Relaxed point defects in BaZnCdAs2 (Cmme)

Each is one defect in a periodic cell, named by the atoms that it adds and removes. Nearby atoms may have rearranged, and its site needn't be the most stable one. Unless it was free, the lattice is the bulk crystal's, which may come from another functional.

One As vacancy (As19Ba10Cd10Zn10, charge +1), relaxed in r2SCAN+rVV10:
49
Lattice="-2.9786 -6.8722 5.9627 2.9786 -6.8722 -5.9627 11.9145 0 5.9627" pbc="T T T"
Cd 7.443 -6.854 -2.961
Cd 1.621 -6.678 -2.762
Cd 4.362 -6.721 -2.797
Ba 2.982 -10.279 -1.545
As 5.963 -8.515 -1.389
Zn 1.496 -7.036 -0.022
Zn 4.441 -7.003 -0.044
Zn 7.437 -6.892 -0.014
Zn 10.46 -6.816 0.034
Zn 13.455 -6.868 0.078
As 5.794 -5.287 1.193
As 3.011 -8.554 1.316
As 0.106 -5.366 1.252
As 2.931 -12.243 1.355
Ba 0.002 -10.287 1.409
As 8.942 -8.419 1.365
As 12.035 -5.225 1.432
As 6.001 -1.625 1.424
Ba 5.966 -10.333 1.489
Ba 8.95 -3.364 1.509
As -0.034 -1.616 1.465
Ba 2.948 -3.394 1.621
Cd 7.414 -6.789 2.912
Cd -1.443 -6.973 2.952
Cd 1.462 -7.014 2.984
Cd 4.432 -6.824 2.973
Cd 10.46 -6.821 2.953
Ba 8.894 -10.284 4.404
Ba 11.818 -3.31 4.424
Ba 3.079 -10.211 4.451
As 11.899 -8.5 4.519
As 8.917 -5.206 4.538
Ba 6.013 -3.357 4.463
As 12.062 -12.227 4.606
As -0.006 -8.786 4.555
As 5.963 -8.401 4.564
As 2.828 -5.375 4.647
As 8.947 -1.512 4.626
As 5.962 -12.106 4.652
Zn 10.401 -6.874 5.888
Zn 7.431 -6.79 5.938
Zn -1.462 -7.063 6.008
Zn 1.427 -7.073 5.976
Zn 4.461 -6.864 5.984
As 8.892 -8.419 7.256
As 5.938 -5.209 7.295
Ba 8.95 -3.413 7.496
Cd 7.453 -6.788 8.937
Cd 4.47 -6.806 8.951

One Ba vacancy (As20Ba9Cd10Zn10, charge -2), relaxed in r2SCAN+rVV10:
49
Lattice="-2.9786 -6.8722 5.9627 2.9786 -6.8722 -5.9627 11.9145 0 5.9627" pbc="T T T"
Cd 4.441 -6.864 -2.974
Cd 7.448 -6.939 -2.973
Ba 2.83 -10.31 -1.285
As 5.941 -8.51 -1.334
As 2.959 -5.32 -1.293
Zn 1.484 -6.921 0.017
Zn 4.494 -6.879 0.034
Zn 7.442 -6.893 -0.001
Zn 10.401 -6.905 -0.001
Zn 13.421 -6.856 -0.014
As 0.002 -5.281 1.332
As 11.875 -5.305 1.312
As 5.984 -5.235 1.331
As -0.001 -1.601 1.332
As 5.979 -1.632 1.333
As 3.015 -12.174 1.396
As 8.923 -8.509 1.358
As 3.026 -8.445 1.398
Ba 8.894 -3.43 1.428
Ba 2.886 -3.435 1.549
Ba 5.99 -10.309 1.647
Cd 13.41 -6.845 2.947
Cd 1.464 -6.889 2.986
Cd 7.453 -6.864 2.978
Cd 10.429 -6.895 2.967
Cd 4.469 -6.793 2.988
Ba 2.717 -10.314 4.223
Ba 12.141 -3.441 4.167
Ba 5.965 -3.437 4.439
As 5.941 -12.163 4.6
As 11.929 -12.152 4.591
Ba 9.162 -10.31 4.613
As 11.931 -8.472 4.59
As 5.937 -8.45 4.595
As 8.952 -5.262 4.589
As 2.953 -5.237 4.629
As 8.948 -1.612 4.586
As -0.024 -8.429 4.667
Zn 10.446 -6.895 5.949
Zn 1.505 -6.866 5.993
Zn 4.46 -6.85 5.961
Zn -1.502 -6.832 5.981
Zn 7.425 -6.843 5.96
As 8.896 -8.441 7.279
As 5.946 -5.239 7.32
Ba 9.031 -3.437 7.431
Cd 4.473 -6.874 8.942
Cd 7.449 -6.851 8.929
Cd 10.431 -6.9 8.911

One Cd vacancy (As20Ba10Cd9Zn10, charge -2), loosely relaxed in r2SCAN+rVV10:
49
Lattice="-2.9786 -6.8722 5.9627 2.9786 -6.8722 -5.9627 11.9145 0 5.9627" pbc="T T T"
Cd 1.815 -6.894 -2.967
Cd 7.122 -6.892 -2.998
Ba 3.014 -10.294 -1.516
As 2.994 -5.19 -1.353
As 5.921 -8.494 -1.317
Zn 4.463 -6.836 -0.221
Zn 7.434 -6.966 0.014
Zn 13.42 -6.978 -0.018
Zn 10.416 -6.885 -0.009
Zn 1.532 -6.764 0.009
As 2.992 -8.413 1.322
As 11.972 -5.346 1.347
As 0.049 -1.622 1.314
As 5.867 -1.568 1.315
As 2.967 -12.066 1.353
As 9.007 -8.488 1.44
As -0.046 -5.276 1.429
As 6.028 -5.275 1.352
Ba 0.026 -10.366 1.541
Ba 5.933 -10.346 1.497
Ba 2.94 -3.425 1.514
Ba 8.923 -3.441 1.509
Cd 4.514 -6.884 2.903
Cd 1.491 -6.899 2.983
Cd 10.547 -6.859 3.039
Cd 7.507 -6.843 3.001
Cd -1.533 -6.883 3.067
Ba 2.955 -10.366 4.42
Ba 5.91 -3.345 4.435
Ba 8.943 -10.317 4.458
As 3.029 -5.276 4.54
Ba 11.944 -3.479 4.476
As 8.859 -1.622 4.521
As 5.899 -12.205 4.608
As 11.838 -12.143 4.61
As 5.974 -8.501 4.581
As -0.008 -8.416 4.644
As 12.008 -8.437 4.655
As 8.979 -5.294 4.68
Zn 4.442 -6.902 5.904
Zn 7.441 -6.894 5.962
Zn 10.453 -6.918 6.04
Zn 1.457 -6.769 5.956
Zn -1.483 -6.83 6.172
As 5.92 -5.287 7.258
As 8.916 -8.505 7.353
Ba 8.991 -3.342 7.501
Cd 4.348 -6.854 8.891
Cd 7.386 -6.848 8.928

One Zn vacancy (As20Ba10Cd10Zn9, charge -2), relaxed in r2SCAN+rVV10:
49
Lattice="-2.9786 -6.8722 5.9627 2.9786 -6.8722 -5.9627 11.9145 0 5.9627" pbc="T T T"
Cd 4.459 -6.842 -3.219
Cd 7.469 -6.838 -2.985
Cd 1.477 -6.911 -2.921
Ba 2.941 -10.362 -1.538
As 5.964 -8.454 -1.403
As 2.995 -5.281 -1.364
Zn 4.484 -6.871 -0.083
Zn 1.485 -6.852 -0.003
Zn 7.469 -6.911 0.004
Zn 10.513 -6.885 0.047
Zn 13.601 -6.863 0.04
As 3.024 -8.462 1.275
As 5.993 -5.277 1.333
As 5.948 -1.592 1.334
As 3.075 -12.068 1.399
As 8.969 -8.492 1.381
As -0.021 -5.284 1.366
As 11.945 -5.278 1.406
As -0.085 -1.673 1.441
Ba 0.032 -10.355 1.54
Ba 5.97 -10.314 1.486
Ba 2.952 -3.316 1.453
Ba 8.955 -3.406 1.559
Cd 1.501 -6.905 2.92
Cd 4.462 -6.86 2.928
Cd 7.447 -6.884 2.984
Cd 10.43 -6.858 3.036
Cd -1.483 -6.848 3.225
Ba 3.017 -10.358 4.405
Ba 5.941 -3.408 4.406
Ba 8.928 -10.317 4.483
As 0.094 -8.541 4.522
As 2.955 -5.271 4.55
Ba 11.947 -3.321 4.511
As 11.819 -12.07 4.569
As 5.923 -8.49 4.584
As 8.892 -5.28 4.637
As 8.944 -1.606 4.621
As 6.019 -12.178 4.68
As 11.86 -8.463 4.693
Zn 4.386 -6.864 5.913
Zn 1.299 -6.849 5.915
Zn 7.411 -6.908 5.969
Zn 10.397 -6.872 6.06
As 5.897 -5.295 7.254
As 8.925 -8.462 7.374
Ba 8.902 -3.487 7.53
Cd 4.469 -6.883 8.944
Cd 7.423 -6.836 8.952

One interstitial As atom (As21Ba10Cd10Zn10, charge +1), loosely relaxed in r2SCAN+rVV10:
51
Lattice="-2.9786 -6.8722 5.9627 2.9786 -6.8722 -5.9627 11.9145 0 5.9627" pbc="T T T"
Cd 4.424 -6.901 -2.97
Cd 7.426 -6.875 -2.975
Cd 1.506 -6.944 -2.896
Ba 2.906 -10.307 -1.541
As 5.882 -8.51 -1.375
As 2.971 -5.272 -1.317
Zn 7.229 -6.798 -0.124
Zn 10.694 -6.747 -0.123
Zn 4.421 -6.88 0.001
Zn 13.446 -6.896 0.038
Zn 1.444 -6.84 0.028
As 8.962 -8.184 1.034
As 2.917 -12.175 1.377
As 2.917 -8.44 1.376
As 5.915 -5.252 1.37
As -0.037 -5.233 1.37
As -0.038 -1.639 1.37
As 5.914 -1.619 1.371
Ba 5.599 -10.307 1.515
As 11.978 -5.321 1.505
Ba 2.909 -3.436 1.512
Ba 8.915 -3.435 1.549
Ba 0.083 -10.306 1.663
As 8.648 -10.309 2.07
Cd 7.431 -6.866 2.948
Cd 4.447 -6.867 2.987
Cd 10.419 -6.937 3.014
Cd 1.445 -6.844 2.993
Cd -1.472 -6.801 3.066
Ba 5.873 -3.436 4.366
Ba 11.907 -3.435 4.441
Ba 2.985 -10.307 4.535
As 5.988 -12.16 4.647
As -0.009 -8.471 4.646
As 5.987 -8.456 4.646
As 2.903 -5.234 4.588
As 8.971 -5.247 4.553
As 8.971 -1.626 4.555
As 11.889 -12.119 4.664
As 11.889 -8.496 4.663
Ba 9.052 -10.301 5.001
Zn 7.716 -6.999 5.839
Zn 4.25 -6.947 5.838
Zn -1.536 -6.903 5.992
Zn 1.441 -6.862 5.966
Zn 10.469 -6.847 6
As 5.983 -5.563 6.996
As 9 -8.424 7.466
Ba 8.918 -3.435 7.51
Cd 4.452 -6.88 8.912
Cd 7.441 -6.809 8.977

One interstitial As atom (As21Ba10Cd10Zn10, charge +3), loosely relaxed in r2SCAN+rVV10:
51
Lattice="-2.9786 -6.8722 5.9627 2.9786 -6.8722 -5.9627 11.9145 0 5.9627" pbc="T T T"
Cd 4.409 -6.728 -2.872
Cd 7.443 -6.746 -2.919
As 2.972 -4.521 -1.879
Ba 2.999 -10.483 -1.615
As 5.92 -8.45 -1.313
Zn 7.42 -6.858 0.033
Zn 10.346 -6.924 -0.021
Zn 13.329 -6.886 -0.003
Zn 1.463 -7.383 0.178
Zn 4.451 -7.511 0.287
As 3.102 -5.443 0.295
As 2.943 -12.424 1.156
Ba -0.093 -10.33 1.207
As 0.139 -5.398 1.19
As 8.866 -8.494 1.344
As 5.689 -5.404 1.291
As 11.845 -5.255 1.258
Ba 5.951 -10.461 1.547
As -0.128 -1.553 1.495
As 6.028 -1.633 1.499
As 2.916 -8.897 1.648
Ba 9.005 -3.349 1.576
Ba 2.922 -2.751 1.724
Cd 10.384 -6.837 2.905
Cd 1.497 -6.973 3.016
Cd 7.412 -6.914 2.983
Cd 13.358 -6.653 2.995
Cd 4.436 -7.005 3.094
Ba 8.896 -10.307 4.372
Ba 5.907 -3.516 4.421
Ba 11.788 -3.371 4.415
As 11.946 -12.24 4.489
As 11.978 -8.446 4.464
As 8.894 -5.268 4.542
Ba 3.092 -10.264 4.631
As -0.027 -8.61 4.604
As 2.95 -5.35 4.608
As 8.909 -1.601 4.603
As 5.936 -12.113 4.658
As 5.999 -8.484 4.667
Zn -1.694 -7.012 5.925
Zn 10.409 -6.897 5.853
Zn 1.654 -7.006 5.987
Zn 4.51 -6.89 6.026
Zn 7.479 -6.867 5.967
As 8.974 -8.498 7.26
As 5.963 -5.269 7.317
Ba 8.856 -3.419 7.445
Cd 10.462 -6.948 8.847
Cd 7.433 -6.915 8.893
Cd 4.484 -6.816 9

One interstitial As atom (As21Ba10Cd10Zn10, charge -1), relaxed in r2SCAN+rVV10:
51
Lattice="-2.9786 -6.8722 5.9627 2.9786 -6.8722 -5.9627 11.9145 0 5.9627" pbc="T T T"
Cd 4.447 -6.87 -2.966
Cd 7.433 -6.866 -2.991
Cd 1.478 -6.91 -2.942
Ba 2.966 -10.307 -1.498
As 5.929 -8.447 -1.346
As 2.949 -5.271 -1.336
Zn 7.287 -6.619 -0.09
Zn 10.577 -6.635 -0.064
Zn 1.46 -6.885 0.025
Zn 4.432 -6.869 0.012
Zn 13.379 -6.895 0.063
As 8.919 -7.832 1.266
As 2.945 -12.143 1.362
As 2.944 -8.472 1.362
As 0.003 -5.264 1.377
As 5.814 -5.16 1.356
As 12.028 -5.183 1.442
As 5.813 -1.713 1.356
As 0.004 -1.604 1.376
Ba 5.79 -10.308 1.508
As 8.916 -10.311 1.519
Ba 2.884 -3.435 1.533
Ba 8.911 -3.435 1.525
Ba 0.068 -10.307 1.576
Cd 1.467 -6.874 2.996
Cd 4.454 -6.879 2.972
Cd -1.501 -6.833 3.021
Cd 7.367 -6.671 3.064
Cd 10.441 -6.68 3.099
Ba 5.906 -3.437 4.363
As 5.961 -12.05 4.495
Ba 2.979 -10.309 4.462
As 5.96 -8.567 4.496
Ba 11.895 -3.436 4.457
As 11.868 -12.158 4.643
Ba 8.938 -10.307 4.648
As -0.031 -8.472 4.627
As 11.869 -8.455 4.644
As 2.95 -5.297 4.617
As 8.901 -5.184 4.751
As 8.902 -1.688 4.751
Zn 4.305 -7.127 5.872
Zn 7.6 -7.109 5.898
Zn -1.518 -6.854 5.986
Zn 1.452 -6.876 5.975
Zn 10.401 -6.846 6.026
As 5.938 -5.917 7.228
As 9.05 -8.56 7.405
Ba 9.061 -3.435 7.619
Cd 4.388 -7.076 9.028
Cd 7.463 -7.063 9.062

One interstitial As atom (As21Ba10Cd10Zn10, charge -3), loosely relaxed in r2SCAN+rVV10:
51
Lattice="-2.9786 -6.8722 5.9627 2.9786 -6.8722 -5.9627 11.9145 0 5.9627" pbc="T T T"
Cd 7.461 -6.97 -2.959
Cd 4.461 -6.822 -2.883
Ba 2.776 -10.072 -1.409
As 2.93 -5.18 -1.334
As 5.872 -8.431 -1.247
Zn 10.41 -6.965 -0.022
Zn 7.463 -6.917 0.02
Zn 13.395 -6.874 0.024
Zn 1.492 -6.816 0.023
Zn 4.519 -6.755 0.087
As 11.905 -5.283 1.347
As -0.098 -5.222 1.272
As 6.061 -5.214 1.306
As 8.971 -8.542 1.375
Ba 2.798 -3.316 1.392
As -0.034 -1.562 1.42
As 2.847 -11.972 1.502
As 3.01 -8.322 1.467
Ba 5.959 -10.573 1.553
Ba -0.007 -10.248 1.635
Ba 8.982 -3.541 1.589
As 5.903 -2.344 1.704
Cd 7.275 -7.001 2.998
Cd 10.355 -6.873 2.958
Cd 13.369 -6.806 3.025
Cd 1.471 -6.688 2.972
Cd 4.368 -6.399 3.085
As 2.58 -4.573 4.318
Ba 9.045 -10.406 4.395
Ba 11.892 -3.401 4.417
As 6.023 -12.218 4.599
Ba 3.072 -9.858 4.56
As -0.057 -8.361 4.596
As 11.877 -8.438 4.624
As 8.879 -5.304 4.572
Ba 5.869 -3.549 4.6
As 9.008 -1.667 4.637
As 11.928 -12.12 4.678
As 6.282 -8.879 4.709
Zn 5.209 -6.771 5.488
Zn 1.052 -6.31 5.653
Zn 10.406 -6.85 5.938
Zn 7.657 -7.043 5.979
Zn -1.552 -6.808 6.057
As 3.09 -7.03 6.504
As 9.051 -8.55 7.397
As 6.218 -5.291 7.368
Ba 8.967 -3.424 7.471
Cd 4.491 -6.972 8.894
Cd 10.417 -6.784 8.939
Cd 7.504 -6.949 8.989

One interstitial Ba atom (As20Ba11Cd10Zn10, charge +2), relaxed in r2SCAN+rVV10:
51
Lattice="-2.9786 -6.8722 5.9627 2.9786 -6.8722 -5.9627 11.9145 0 5.9627" pbc="T T T"
Cd 7.445 -6.873 -3.108
Cd 4.429 -6.846 -3.026
Cd 1.521 -6.924 -2.881
Ba 2.826 -10.266 -1.701
As 5.914 -8.439 -1.482
As 2.995 -5.216 -1.359
Zn 7.367 -6.79 -0.168
Zn 10.53 -6.798 -0.153
Zn 4.468 -6.814 -0.068
Zn 1.461 -6.72 0.015
Zn 13.383 -6.898 0.058
As 8.945 -8.33 1.035
Ba 5.419 -10.189 1.129
As 2.932 -12.149 1.287
As 2.912 -8.353 1.298
As 5.969 -5.251 1.301
As 5.908 -1.678 1.267
As -0.06 -5.191 1.366
As -0.052 -1.605 1.358
Ba 8.955 -3.473 1.528
Ba 2.949 -3.418 1.489
As 11.811 -5.468 1.604
Ba 0.337 -10.233 1.858
Cd 4.481 -6.857 2.912
Cd 7.439 -6.855 2.856
Ba 8.135 -10.427 2.981
Cd 1.463 -6.779 2.978
Cd 10.34 -7.168 3.07
Cd -1.45 -6.739 3.105
Ba 5.93 -3.46 4.327
As 5.986 -8.575 4.444
Ba 11.905 -3.427 4.42
As 5.975 -12.17 4.465
Ba 3.131 -10.363 4.492
As 8.944 -5.324 4.538
As 0.026 -8.432 4.623
As 3.006 -5.27 4.558
As 8.964 -1.615 4.556
As 11.924 -12.092 4.732
As 11.971 -8.453 4.764
Ba 9.569 -10.255 5.611
Zn 4.384 -7.072 5.777
Zn 7.57 -7.055 5.804
Zn 1.52 -6.849 5.915
Zn -1.515 -6.925 5.979
Zn 10.417 -6.816 6.034
As 5.982 -5.567 6.967
Ba 8.885 -3.468 7.345
As 8.887 -8.273 7.624
Cd 4.45 -7.035 8.808
Cd 7.35 -6.624 9.059

One interstitial Cd atom (As20Ba10Cd11Zn10, charge +2), relaxed in r2SCAN+rVV10:
51
Lattice="-2.9786 -6.8722 5.9627 2.9786 -6.8722 -5.9627 11.9145 0 5.9627" pbc="T T T"
Cd 7.386 -6.745 -3
Cd 4.401 -6.654 -2.947
Cd 1.457 -6.769 -2.849
Ba 2.94 -10.198 -1.506
As 5.797 -8.351 -1.389
As 2.912 -5.101 -1.269
As 8.921 -5.45 -1.212
Zn 10.396 -7.115 -0.011
Zn 13.343 -6.864 -0.008
Zn 7.382 -6.995 0.082
Zn 1.407 -6.686 0.063
Zn 4.369 -6.738 0.05
As 2.93 -11.987 1.364
As -0.074 -5.116 1.416
As 5.838 -1.59 1.369
As 0.018 -1.43 1.407
Ba 5.523 -9.888 1.529
As 8.723 -8.857 1.466
As 2.839 -8.216 1.477
As 11.703 -5.497 1.456
As 6.04 -5.32 1.475
Ba 2.842 -3.262 1.547
Ba 0.083 -10.239 1.625
Ba 8.897 -3.614 1.628
Cd 10.36 -7.325 2.988
Cd 7.438 -6.957 3.147
Cd 4.422 -6.689 3.107
Cd 1.461 -6.555 3.113
Ba 5.793 -3.082 4.266
As 9.33 -5.307 4.475
Ba 11.987 -3.212 4.489
As 8.944 -1.648 4.489
As 11.783 -12.105 4.591
Ba 2.889 -10.402 4.573
As 5.766 -8.647 4.634
As 0.032 -8.292 4.633
Ba 8.903 -10.454 4.665
As 12.009 -8.508 4.736
As 3.108 -5.11 4.876
Zn 4.297 -7.058 5.94
Zn 10.533 -6.93 6.044
Zn -1.518 -6.748 5.975
Zn 1.467 -6.727 6.017
As 7.49 -5.271 6.023
Zn 7.334 -7.617 6.085
As 9.069 -8.604 7.403
Cd 5.349 -4.748 7.359
Ba 9.116 -3.114 7.613
Cd 7.407 -6.734 8.795
Cd 4.476 -6.868 8.886
Cd 10.382 -6.759 8.962

One interstitial Zn atom (As20Ba10Cd10Zn11, charge +2), loosely relaxed in r2SCAN+rVV10:
51
Lattice="-2.9786 -6.8722 5.9627 2.9786 -6.8722 -5.9627 11.9145 0 5.9627" pbc="T T T"
Cd 7.404 -6.772 -3.002
Cd 1.465 -6.795 -2.851
Cd 4.411 -6.676 -2.942
Ba 2.942 -10.218 -1.497
As 5.815 -8.367 -1.379
As 2.909 -5.129 -1.267
As 8.898 -5.422 -1.201
Zn 10.403 -7.054 -0.03
Zn 13.351 -6.871 -0.002
Zn 4.387 -6.757 0.047
Zn 7.353 -6.99 0.062
Zn 1.426 -6.722 0.085
As 2.938 -12.03 1.359
As -0.077 -5.14 1.413
As 0.015 -1.457 1.407
As 5.944 -1.504 1.356
Ba 5.59 -10.027 1.528
As 8.743 -8.883 1.482
As 2.88 -8.283 1.452
As 11.691 -5.485 1.492
As 6.027 -5.314 1.465
Ba 2.866 -3.29 1.547
Ba 0.094 -10.256 1.629
Ba 8.857 -3.613 1.636
Cd 10.342 -7.28 3.013
Cd 7.415 -7.016 3.112
Cd 4.415 -6.717 3.076
Cd 1.459 -6.639 3.079
Ba 5.815 -3.082 4.278
As 8.921 -1.557 4.442
As 9.147 -5.287 4.536
Ba 11.957 -3.266 4.481
As 11.804 -12.109 4.623
Ba 2.887 -10.366 4.559
As 5.742 -8.629 4.613
As 0.015 -8.337 4.63
Ba 8.921 -10.459 4.688
As 11.973 -8.494 4.736
As 3.034 -5.1 4.751
Zn 4.386 -6.842 5.934
Zn 10.493 -6.89 6.034
Zn -1.507 -6.78 5.981
Zn 1.484 -6.764 5.982
Zn 7.338 -7.714 6.092
As 7.317 -5.364 6.133
As 9.095 -8.608 7.416
Zn 5.537 -4.561 7.465
Ba 9.086 -3.137 7.581
Cd 7.436 -6.702 8.791
Cd 4.512 -6.627 8.805
Cd 10.391 -6.766 8.983

As in place of one Ba atom (As21Ba9Cd10Zn10, charge -1), loosely relaxed in r2SCAN+rVV10:
50
Lattice="-2.9786 -6.8722 5.9627 2.9786 -6.8722 -5.9627 11.9145 0 5.9627" pbc="T T T"
Cd 7.476 -6.961 -3.01
Cd 4.456 -6.919 -2.974
As 5.984 -8.516 -1.374
Ba 2.773 -10.326 -1.315
As 2.957 -5.324 -1.306
Zn 4.683 -6.866 0.029
Zn 7.488 -6.854 -0.037
Zn 10.399 -6.876 -0.018
Zn 13.351 -6.867 -0.002
Zn 1.283 -6.959 0.055
As 3.023 -12.316 1.255
As 8.906 -8.494 1.301
As 3.039 -8.323 1.253
As 11.863 -5.311 1.341
As 6.026 -5.192 1.321
As 6.05 -1.654 1.314
As -0.048 -5.272 1.364
Ba 8.927 -3.435 1.396
As -0.045 -1.639 1.362
Ba 2.898 -3.455 1.547
Ba 6.011 -10.287 1.557
Cd 7.451 -6.884 2.947
Cd 10.392 -6.911 2.948
As -0.053 -10.334 3.019
Cd 1.476 -6.873 2.992
Cd 13.363 -6.89 2.972
Cd 4.481 -6.769 2.956
Ba 2.945 -10.314 4.252
Ba 11.845 -3.434 4.281
Ba 6.009 -3.427 4.393
As 5.944 -12.132 4.535
As 5.921 -8.437 4.549
As 11.873 -12.17 4.58
Ba 9.104 -10.337 4.609
As 11.857 -8.492 4.587
As 8.914 -5.273 4.572
As 2.963 -5.208 4.575
As 8.911 -1.594 4.577
As -0.008 -8.468 4.658
Zn 4.502 -6.823 5.933
Zn 1.703 -6.878 5.992
Zn 10.366 -6.891 5.951
Zn -1.68 -6.84 6.004
Zn 7.402 -6.84 5.952
As 8.859 -8.443 7.275
As 5.935 -5.208 7.292
Ba 8.932 -3.446 7.449
Cd 4.48 -6.852 8.909
Cd 7.414 -6.856 8.901
Cd 10.387 -6.915 8.922

As in place of one Ba atom (As21Ba9Cd10Zn10, charge -3), loosely relaxed in r2SCAN+rVV10:
50
Lattice="-2.9786 -6.8722 5.9627 2.9786 -6.8722 -5.9627 11.9145 0 5.9627" pbc="T T T"
Cd 7.474 -6.939 -2.956
Cd 4.453 -6.838 -2.96
Cd 1.514 -6.687 -3.014
Ba 2.832 -10.307 -1.306
As 5.932 -8.499 -1.331
As 3.021 -5.267 -1.248
Zn 1.537 -6.874 0.015
Zn 7.443 -6.889 0.008
Zn 10.386 -6.914 0.028
Zn 13.37 -6.874 -0.004
Zn 4.52 -6.85 0.071
As -0.111 -10.302 0.43
As 11.821 -5.248 1.308
As 3.054 -12.181 1.413
As 8.912 -8.513 1.378
As 3.051 -8.425 1.407
As -0.033 -5.31 1.365
As 6.02 -5.22 1.358
As -0.027 -1.563 1.373
As 6.014 -1.649 1.353
Ba 8.962 -3.44 1.509
Ba 5.96 -10.311 1.627
Ba 2.924 -3.431 1.558
Cd 1.469 -6.897 2.998
Cd 7.458 -6.864 3.006
Cd 10.434 -6.853 2.99
Cd 4.493 -6.802 3.004
Ba 2.787 -10.304 4.231
Ba 12.151 -3.434 4.24
Ba 9.072 -10.315 4.475
Ba 5.936 -3.439 4.461
As 5.956 -12.161 4.617
As 5.946 -8.463 4.616
As 2.955 -5.238 4.626
As 8.929 -5.236 4.617
As 8.934 -1.646 4.621
As 11.945 -12.125 4.706
As 0.041 -8.463 4.719
As 11.947 -8.491 4.703
Zn -1.445 -6.86 5.984
Zn 1.543 -6.876 6.034
Zn 4.464 -6.855 5.967
Zn 10.385 -6.878 5.959
Zn 7.408 -6.839 5.99
As 8.837 -8.513 7.258
As 5.934 -5.241 7.341
Ba 8.986 -3.444 7.481
Cd 10.44 -7.059 8.906
Cd 4.485 -6.893 8.968
Cd 7.462 -6.9 8.951

As in place of one Ba atom (As21Ba9Cd10Zn10, charge -2, atomic moments summing to 0.4 μB), relaxed in r2SCAN+rVV10:
50
Lattice="-2.9786 -6.8722 5.9627 2.9786 -6.8722 -5.9627 11.9145 0 5.9627" pbc="T T T"
Cd 7.473 -6.938 -2.953
Cd 1.564 -6.722 -3.029
Cd 4.474 -6.858 -2.946
Ba 2.848 -10.306 -1.294
As 5.951 -8.501 -1.318
As 2.998 -5.303 -1.242
Zn 7.44 -6.885 0.019
Zn 10.389 -6.923 0.022
Zn 13.382 -6.892 -0.004
Zn 1.53 -6.9 0.05
Zn 4.52 -6.874 0.077
As 3.046 -12.173 1.423
As 8.904 -8.524 1.373
As 3.045 -8.437 1.42
As -0.01 -5.283 1.36
As 11.851 -5.301 1.353
As 6.009 -5.221 1.359
As -0.007 -1.588 1.365
As 6.004 -1.65 1.357
Ba 8.942 -3.439 1.504
Ba 5.955 -10.31 1.621
Ba 2.919 -3.432 1.571
Cd -1.418 -7.022 2.93
Cd 1.493 -6.88 3.015
Cd 7.448 -6.868 3
Cd 10.402 -6.892 2.975
Cd 4.493 -6.805 3.009
Ba 2.752 -10.305 4.244
Ba 12.165 -3.435 4.232
Ba 9.007 -10.311 4.488
Ba 5.948 -3.437 4.462
As 5.956 -12.165 4.628
As 5.95 -8.458 4.629
As 2.973 -5.239 4.642
As 8.943 -5.246 4.608
As 8.948 -1.632 4.611
As 11.946 -12.156 4.656
As 11.945 -8.461 4.655
As 0.019 -8.434 4.72
Zn 1.543 -6.861 6.04
Zn 4.461 -6.861 5.979
Zn 10.399 -6.855 5.957
Zn -1.449 -6.842 6.015
Zn 7.413 -6.824 5.985
As 11.712 -10.306 6.275
As 8.871 -8.45 7.312
As 5.926 -5.228 7.338
Ba 9.009 -3.438 7.457
Cd 7.428 -6.858 8.939
Cd 4.473 -6.89 8.963

As in place of one Cd atom (As21Ba10Cd9Zn10, charge +1), relaxed in r2SCAN+rVV10:
50
Lattice="-2.9786 -6.8722 5.9627 2.9786 -6.8722 -5.9627 11.9145 0 5.9627" pbc="T T T"
As 4.475 -6.88 -2.988
Cd 7.488 -6.866 -2.973
Ba 2.951 -10.33 -1.542
As 5.914 -8.479 -1.411
As 3.045 -5.308 -1.424
Zn 1.502 -6.899 -0.029
Zn 4.476 -6.901 0.048
Zn 7.442 -6.884 -0.001
Zn 10.42 -6.88 -0.007
Zn 13.418 -6.871 -0.005
As 8.917 -8.48 1.336
As 0.049 -5.263 1.303
As 5.94 -5.286 1.343
As 11.925 -5.276 1.332
As 2.921 -12.177 1.407
As 2.991 -8.5 1.355
As 0.054 -1.603 1.4
As 5.973 -1.599 1.371
Ba -0.013 -10.252 1.493
Ba 3.017 -3.464 1.528
Ba 8.93 -3.432 1.515
Ba 5.974 -10.308 1.575
Cd -1.468 -6.861 2.942
Cd 1.495 -6.865 2.976
Cd 4.456 -6.855 3.01
Cd 7.439 -6.871 2.981
Cd 10.406 -6.866 2.956
Cd 13.37 -6.869 2.959
Ba 8.948 -10.307 4.439
Ba 5.986 -3.436 4.447
Ba 11.904 -3.439 4.381
Ba 3.006 -10.254 4.456
As 11.944 -12.159 4.607
As 5.951 -12.147 4.622
As 0 -8.502 4.595
As 5.953 -8.468 4.613
As 11.905 -8.471 4.58
As 8.929 -5.265 4.592
As 8.963 -1.6 4.621
As 2.94 -5.258 4.651
Zn -1.479 -6.904 5.902
Zn 10.425 -6.851 5.94
Zn 1.49 -6.896 5.978
Zn 4.472 -6.852 5.971
Zn 7.439 -6.864 5.953
As 8.946 -8.462 7.297
As 5.965 -5.264 7.323
Ba 8.924 -3.441 7.468
Cd 7.462 -6.869 8.934
Cd 4.494 -6.866 8.959
